Relaxed structures from a DFT study of interstitial H in amorphous In-Ga oxide (In:Ga = 1:2)

They can include metastable forms and reference structures, such as a clean host or a free molecule. Learned potentials proposed many of the starting structures, and made any amorphous part.

A periodic cell (Ga48HIn24O108, charge -1), relaxed in HSE06:
181
Lattice="13.1035 0 0 0 13.1035 0 0 0 13.1035" pbc="T T T"
O 3.387 2.765 0.009
O 3.131 12.785 0.048
O 5.439 1.168 0.058
Ga 4.534 6.074 0.307
In 9.339 10.259 0.277
O 0.736 8.139 0.447
O 8.663 8.263 0.711
O 0.661 10.965 0.731
O 6.445 6.476 0.811
O 5.989 9.445 0.988
O 10.575 0.73 1.071
Ga 3.352 1.231 1.051
O 8.555 2.831 1.075
O 6.026 3.503 1.122
O 3.654 7.693 1.218
In 7.797 4.843 1.283
In 6.93 1.59 1.491
Ga 11.665 5.199 1.522
O 11.078 9.346 1.488
Ga 4.225 9.445 1.54
Ga 0.399 3.005 1.642
O 11.608 3.303 1.607
O 9.733 5.654 1.644
Ga 6.993 8.043 1.594
Ga 10.113 2.328 1.905
O 9.423 11.395 1.933
O 4.255 5.31 1.991
O 1.723 1.823 2.057
H 11.323 9.961 2.194
Ga 0.48 7.731 2.262
O 0.402 4.681 2.382
O 11.985 6.822 2.372
In 9.996 7.595 2.366
In 11.462 12.337 2.421
O 6.997 12.914 2.515
O 4.076 0.83 2.648
Ga 5.276 3.887 2.806
In 1.171 10.987 2.768
O 3.203 10.169 2.867
Ga 3.574 6.73 2.979
O 1.757 6.812 3.235
O 7.755 7.783 3.229
O 0.193 9.237 3.304
Ga 8.287 11.864 3.263
O 6.894 4.912 3.407
O 4.857 8.159 3.419
O 6.438 2.364 3.612
O 9.53 2.458 3.645
O 12.066 0.778 3.742
Ga 2.768 1.652 3.729
O 3.744 3.305 3.727
O 1.744 12.618 3.893
In 5.619 0.377 4.02
Ga 0.593 5.444 4.077
O 10.12 8.572 4.2
O 7.547 10.448 4.233
In 6.255 6.725 4.391
O 9.678 12.485 4.357
Ga 4.237 9.612 4.459
O 4.327 5.974 4.614
In 7.994 3.449 4.703
O 4.88 11.425 4.669
Ga 8.408 8.893 4.851
In 12.019 8.93 4.915
Ga 0.291 0.313 4.984
O 1.434 1.847 5.02
O 12.488 4.05 5.032
In 10.468 1.275 5.056
O 12.782 6.794 5.071
Ga 3.64 4.391 5.214
O 9.825 5.2 5.167
O 3.978 0.884 5.29
O 1.834 4.717 5.361
O 7.06 12.868 5.447
O 2.781 9.848 5.625
In 2.962 12.04 5.559
O 11.647 10.927 5.658
Ga 6.435 11.057 5.711
O 7.664 7.416 5.809
O 5.641 9.217 5.807
Ga 0.786 3.27 5.928
Ga 9.919 11.435 5.88
Ga 11.37 4.944 6.165
O 12.12 0.989 6.302
O 8.854 2.102 6.3
O 7.351 4.716 6.392
Ga 8.716 5.986 6.357
O 8.921 9.965 6.408
O 0.993 12.285 6.362
O 4.615 3.602 6.505
Ga 4.559 1.786 6.784
Ga 0.353 7.161 6.769
O 12.793 8.854 6.837
Ga 7.774 0.571 6.989
O 2.133 7.477 7.197
O 9.415 12.625 7.166
O 5.141 6.502 7.274
Ga 2.656 9.299 7.346
Ga 5.778 8.3 7.38
In 12.874 10.943 7.383
O 12.56 5.754 7.518
O 3.621 11.929 7.52
O 6.06 1.17 7.632
O 10.762 3.875 7.58
O 6.682 11.209 7.573
O 0.542 2.893 7.713
Ga 6.232 5.017 7.833
O 9.698 6.295 7.84
Ga 3.397 6.362 7.93
Ga 12.682 1.347 7.997
O 3.233 1.612 8.091
O 2.556 4.764 8.113
Ga 9.625 2.526 8.169
Ga 8.278 10.201 8.187
O 4.208 8.931 8.314
O 7.194 8.691 8.438
O 1.471 10.153 8.478
Ga 2.594 13.053 8.603
O 8.359 1.255 8.762
O 11.073 1.474 8.843
O 0.728 0.138 8.9
In 0.567 4.614 8.916
O 5.633 3.765 8.976
O 11.633 11.347 9.049
In 5.159 11.455 8.964
Ga 10.462 4.988 9.114
O 9.799 9.172 9.086
In 3.629 3.308 9.209
O 7.129 5.979 9.196
In 8.694 7.438 9.266
In 10.067 12.84 9.259
In 6.542 1.916 9.638
O 9.153 3.744 9.619
O 8.58 11.395 9.577
O 3.736 6.62 9.726
O 3.526 12.29 10.015
O 12.028 4.275 10.161
O 0.79 6.359 10.178
Ga 4.174 8.447 10.244
Ga 1.165 9.774 10.222
Ga 11.008 9.984 10.159
O 10.271 6.365 10.415
O 6.215 12.894 10.428
O 5.245 9.989 10.467
O 2.175 4.024 10.618
O 4.636 2.187 10.742
O 12.628 9.034 10.705
Ga 0.55 0.02 10.791
Ga 2.448 5.895 10.839
O 2.428 8.666 10.958
Ga 7.802 12.185 11.046
O 1.946 1.153 11.099
In 6.517 6.007 11.141
In 12.196 6.763 11.249
O 1.15 11.365 11.206
O 9.238 0.194 11.307
O 7.922 7.761 11.282
O 12.053 0.393 11.419
Ga 8.796 3.529 11.441
In 4.35 0.274 11.521
O 7.136 2.791 11.489
O 5.168 7.625 11.687
Ga 11.981 3.682 11.934
O 10.785 10.581 11.921
Ga 1.981 2.737 11.952
In 6.455 9.26 11.962
O 10.391 2.751 12.05
O 5.09 4.855 12.052
O 8.402 5.244 12.241
Ga 10.597 0.865 12.334
Ga 9.333 6.968 12.254
O 7.669 10.883 12.311
Ga 5.314 3.006 12.422
O 2.77 6.3 12.542
O 10.936 7.817 12.501
O 0.374 2.97 12.814
O 11.992 5.299 12.786
Ga 2.128 11.32 12.804
Ga 2.47 8.136 12.854
In 12.377 9.577 12.913
O 3.252 9.898 13.089

A periodic cell (Ga48In24O108), relaxed in r2SCAN:
180
Lattice="13.1035 0 0 0 13.1035 0 0 0 13.1035" pbc="T T T"
O 3.345 2.798 0.009
O 5.369 1.155 0.12
O 3.086 9.979 0.109
O 3.088 12.83 0.069
In 9.297 10.404 0.189
Ga 4.556 6.133 0.304
O 0.702 8.267 0.488
O 6.488 6.532 0.851
O 8.592 8.559 0.885
O 0.557 11.225 0.927
O 5.998 9.486 1.019
O 10.799 0.728 1.079
Ga 3.385 1.269 1.057
O 6.031 3.478 1.139
O 8.589 2.804 1.191
O 3.667 7.741 1.235
In 7.787 4.851 1.293
O 9.709 5.957 1.264
In 6.921 1.563 1.543
Ga 11.661 5.321 1.492
Ga 4.251 9.494 1.511
Ga 0.377 3.1 1.633
O 11.054 10.059 1.579
O 11.559 3.422 1.693
Ga 6.974 8.089 1.739
O 9.023 11.788 1.664
Ga 10.174 2.273 1.965
O 4.302 5.343 2.004
O 1.688 1.907 2.053
In 10.147 7.983 2.163
O 0.396 4.816 2.324
O 11.969 6.967 2.34
Ga 0.531 7.78 2.298
In 10.988 12.074 2.403
O 6.754 12.871 2.546
O 4.024 0.848 2.688
Ga 5.298 3.896 2.831
In 1.432 10.894 2.796
O 3.36 10.158 2.938
Ga 3.633 6.752 3.015
Ga 8.045 11.79 3.218
O 1.803 6.859 3.259
O 7.742 7.706 3.343
O 0.22 9.316 3.301
O 6.953 4.878 3.414
O 4.932 8.122 3.49
O 12.01 0.195 3.684
Ga 2.735 1.728 3.701
O 9.6 2.245 3.714
O 6.452 2.356 3.662
O 3.763 3.33 3.76
O 1.772 12.55 3.89
In 5.561 0.417 4.12
Ga 0.619 5.465 4.075
O 10.115 8.677 4.15
O 7.443 10.357 4.218
O 9.614 12.195 4.194
In 6.29 6.634 4.509
Ga 4.326 9.576 4.543
In 8.067 3.422 4.728
O 4.328 5.955 4.667
Ga 8.377 8.822 4.836
O 4.893 11.43 4.772
Ga 0.293 0.198 4.918
O 1.347 1.814 4.904
In 12.029 8.906 4.906
O 12.465 4.089 4.955
O 12.83 6.845 5.034
In 10.366 0.975 5.163
O 9.769 5.161 5.213
Ga 3.629 4.386 5.273
O 3.914 0.911 5.354
O 1.811 4.675 5.351
O 7.114 12.836 5.447
O 2.8 9.823 5.649
O 11.665 10.901 5.628
In 2.975 12.031 5.611
Ga 6.463 11.044 5.784
Ga 9.906 11.301 5.833
Ga 0.712 3.219 5.859
O 7.675 7.417 5.944
O 5.67 9.223 5.92
O 12.198 1.129 6.139
Ga 11.351 4.888 6.165
O 8.803 2.122 6.332
O 7.305 4.737 6.402
O 8.855 9.933 6.433
O 0.981 12.274 6.362
Ga 8.716 5.962 6.471
O 4.604 3.618 6.586
Ga 4.539 1.795 6.84
Ga 0.371 7.153 6.769
O 12.77 8.83 6.864
O 9.589 12.751 6.909
Ga 7.786 0.532 7.015
O 2.144 7.485 7.23
O 5.134 6.503 7.324
Ga 2.686 9.304 7.39
In 12.891 10.905 7.382
O 12.572 5.727 7.469
Ga 5.829 8.266 7.469
O 6.076 1.191 7.622
O 10.741 3.878 7.596
O 6.73 11.259 7.647
O 3.61 11.897 7.582
O 0.571 2.884 7.665
Ga 12.723 1.327 7.893
Ga 6.205 4.992 7.865
O 9.706 6.279 7.959
Ga 3.388 6.354 7.974
Ga 9.602 2.504 8.133
O 2.551 4.755 8.128
O 3.232 1.585 8.16
Ga 8.301 10.182 8.247
O 4.24 8.972 8.385
O 1.48 10.146 8.526
O 7.185 8.717 8.597
O 11.105 1.477 8.705
Ga 2.596 13.028 8.677
O 8.396 1.163 8.773
O 0.705 0.095 8.862
In 0.553 4.601 8.907
In 5.112 11.323 9.011
O 11.674 11.32 9.037
O 5.638 3.772 9.065
O 9.801 9.146 9.128
Ga 10.458 4.948 9.184
O 7.122 5.989 9.212
In 3.616 3.309 9.262
In 8.706 7.417 9.413
In 10.237 12.902 9.447
O 8.714 11.477 9.521
In 6.53 1.871 9.633
O 9.131 3.683 9.632
O 3.703 6.617 9.777
O 12.008 4.184 10.125
O 3.455 12.198 10.102
O 0.75 6.354 10.201
Ga 11.021 9.992 10.158
Ga 4.172 8.415 10.317
Ga 1.157 9.781 10.272
O 6.181 12.853 10.377
O 2.128 4.016 10.647
O 10.303 6.322 10.576
O 5.226 9.944 10.599
Ga 0.434 0.001 10.74
O 4.596 2.132 10.771
O 12.611 9.03 10.753
Ga 2.399 5.889 10.892
O 2.422 8.685 11.019
Ga 7.795 12.197 10.96
O 1.801 1.133 11.103
O 11.823 0.299 11.162
In 6.539 5.921 11.172
In 12.22 6.922 11.338
O 0.985 11.35 11.311
O 9.145 0.259 11.403
Ga 8.758 3.411 11.448
O 7.102 2.666 11.524
O 8 7.635 11.463
In 4.384 0.197 11.555
O 5.16 7.552 11.765
Ga 11.961 3.729 11.915
O 10.8 10.693 11.868
Ga 1.925 2.709 11.968
In 6.52 9.147 12.025
O 10.396 2.747 12.096
O 5.06 4.832 12.086
O 8.334 5.086 12.233
O 7.636 10.858 12.165
Ga 10.58 0.87 12.365
Ga 5.275 2.984 12.44
Ga 9.433 6.752 12.438
O 2.722 6.32 12.596
O 10.912 7.919 12.711
O 0.303 2.958 12.824
O 12.026 5.354 12.768
Ga 2.439 8.167 12.896
Ga 2.002 11.432 12.882
In 12.327 9.744 13.03
